Relaxed crystal structures

Cs2TiO2S (Cmcm), relaxed in r2SCANh:
{"group": "Cmcm", "cell": {"a": 11.342, "b": 8.748, "c": 5.589}, "sites": [["Cs", "8g", 0.1735, 0.161, 0.25], ["Ti", "4c", 0, 0.5567, 0.25], ["O", "8e", 0.391, 0, 0], ["S", "4c", 0, 0.8195, 0.25]]}

Cs2TiO3 (Cmcm), relaxed in r2SCANh:
{"group": "Cmcm", "cell": {"a": 12.788, "b": 7.108, "c": 6.149}, "sites": [["Cs", "8g", 0.1555, 0.3018, 0.25], ["Ti", "4c", 0, 0.8467, 0.25], ["O", "4a", 0, 0, 0], ["O", "8g", 0.1144, 0.7088, 0.25]]}

K2TiO3 (Cmc21), relaxed in r2SCANh:
{"group": "Cmc2_1", "cell": {"a": 11.738, "b": 6.929, "c": 5.589}, "sites": [["K", "8b", 0.161, 0.335, 0.05], ["Ti", "4a", 0, 0.1506, 0.5824], ["O", "8b", 0.1245, 0.2873, 0.5311], ["O", "4a", 0, 0.0804, 0.9062]]}

MgTiO3 (R3c), relaxed in r2SCANh:
{"group": "R3c", "cell": {"a": 5.055, "c": 13.694}, "sites": [["Mg", "6a", 0, 0, 0.287], ["Ti", "6a", 0, 0, 0.0011], ["O", "18b", 0.0431, 0.3464, 0.0607]]}

Li4TiO4 (Fmm2), relaxed in r2SCANh:
{"group": "Fmm2", "cell": {"a": 6.32, "b": 6.46, "c": 8.795}, "sites": [["Li", "4a", 0, 0, 0], ["Li", "4a", 0, 0, 0.2637], ["Li", "8b", 0.25, 0.25, 0.2939], ["Ti", "4a", 0, 0, 0.5518], ["O", "8c", 0, 0.213, 0.4159], ["O", "8d", 0.2436, 0, 0.6632]]}

Li4TiO4 (Fmm2), relaxed in r2SCAN:
{"group": "Fmm2", "cell": {"a": 6.335, "b": 6.477, "c": 8.816}, "sites": [["Li", "4a", 0, 0, 0], ["Li", "4a", 0, 0, 0.2639], ["Li", "8b", 0.25, 0.25, 0.2934], ["Ti", "4a", 0, 0, 0.5515], ["O", "8c", 0, 0.2132, 0.4154], ["O", "8d", 0.2441, 0, 0.6629]]}

NaLi3TiO4 (Fmm2), relaxed in r2SCANh:
{"group": "Fmm2", "cell": {"a": 6.461, "b": 7.158, "c": 8.496}, "sites": [["Na", "4a", 0, 0, 0.015], ["Li", "4a", 0, 0, 0.3127], ["Li", "8b", 0.25, 0.25, 0.3447], ["Ti", "4a", 0, 0, 0.608], ["O", "8c", 0, 0.192, 0.4677], ["O", "8d", 0.2302, 0, 0.7315]]}

KLi3TiO4 (Fmm2), relaxed in r2SCANh:
{"group": "Fmm2", "cell": {"a": 6.473, "b": 7.729, "c": 8.704}, "sites": [["K", "4a", 0, 0, 0], ["Li", "4a", 0, 0, 0.309], ["Li", "8b", 0.25, 0.25, 0.3381], ["Ti", "4a", 0, 0, 0.6005], ["O", "8c", 0, 0.176, 0.4603], ["O", "8d", 0.2236, 0, 0.7277]]}

Li4TiO4 (P-43m), relaxed in r2SCANh:
{"group": "P-43m", "cell": {"a": 4.386}, "sites": [["Li", "1a", 0, 0, 0], ["Li", "3d", 0.5, 0, 0], ["Ti", "1b", 0.5, 0.5, 0.5], ["O", "4e", 0.2573, 0.2573, 0.2573]]}

Li4TiO4 (I222), relaxed in r2SCANh:
{"group": "I222", "cell": {"a": 4.618, "b": 4.798, "c": 8.497}, "sites": [["Li", "2a", 0, 0, 0], ["Li", "2b", 0.5, 0, 0], ["Li", "4i", 0, 0, 0.2748], ["Ti", "2d", 0, 0.5, 0], ["O", "8k", 0.2187, 0.2565, 0.113]]}

CsAlTiO4 (F-43m), relaxed in r2SCANh:
{"group": "F-43m", "cell": {"a": 8.184}, "sites": [["Cs", "4a", 0, 0, 0], ["Al", "4c", 0.25, 0.25, 0.25], ["Ti", "4b", 0.5, 0.5, 0.5], ["O", "16e", 0.373, 0.373, 0.373]]}

KAlTiO4 (R3), relaxed in r2SCANh:
{"group": "R3", "cell": {"a": 5.452, "c": 14.111}, "sites": [["K", "3a", 0, 0, 0.515], ["Al", "3a", 0, 0, 0.2715], ["Ti", "3a", 0, 0, 0.0207], ["O", "3a", 0, 0, 0.1483], ["O", "9b", 0.2748, 0.3395, 0.9785]]}

NaLi3TiO4 (I222), relaxed in r2SCANh:
{"group": "I222", "cell": {"a": 5.073, "b": 4.967, "c": 8.025}, "sites": [["Li", "2a", 0, 0, 0], ["Na", "2b", 0.5, 0, 0], ["Li", "4i", 0, 0, 0.2839], ["Ti", "2d", 0, 0.5, 0], ["O", "8k", 0.1967, 0.2672, 0.1223]]}

NaLi3TiO4 (P-43m), relaxed in r2SCANh:
{"group": "P-43m", "cell": {"a": 4.931}, "sites": [["Ti", "1a", 0, 0, 0], ["Li", "3d", 0.5, 0, 0], ["Na", "1b", 0.5, 0.5, 0.5], ["O", "4e", 0.2101, 0.2101, 0.2101]]}
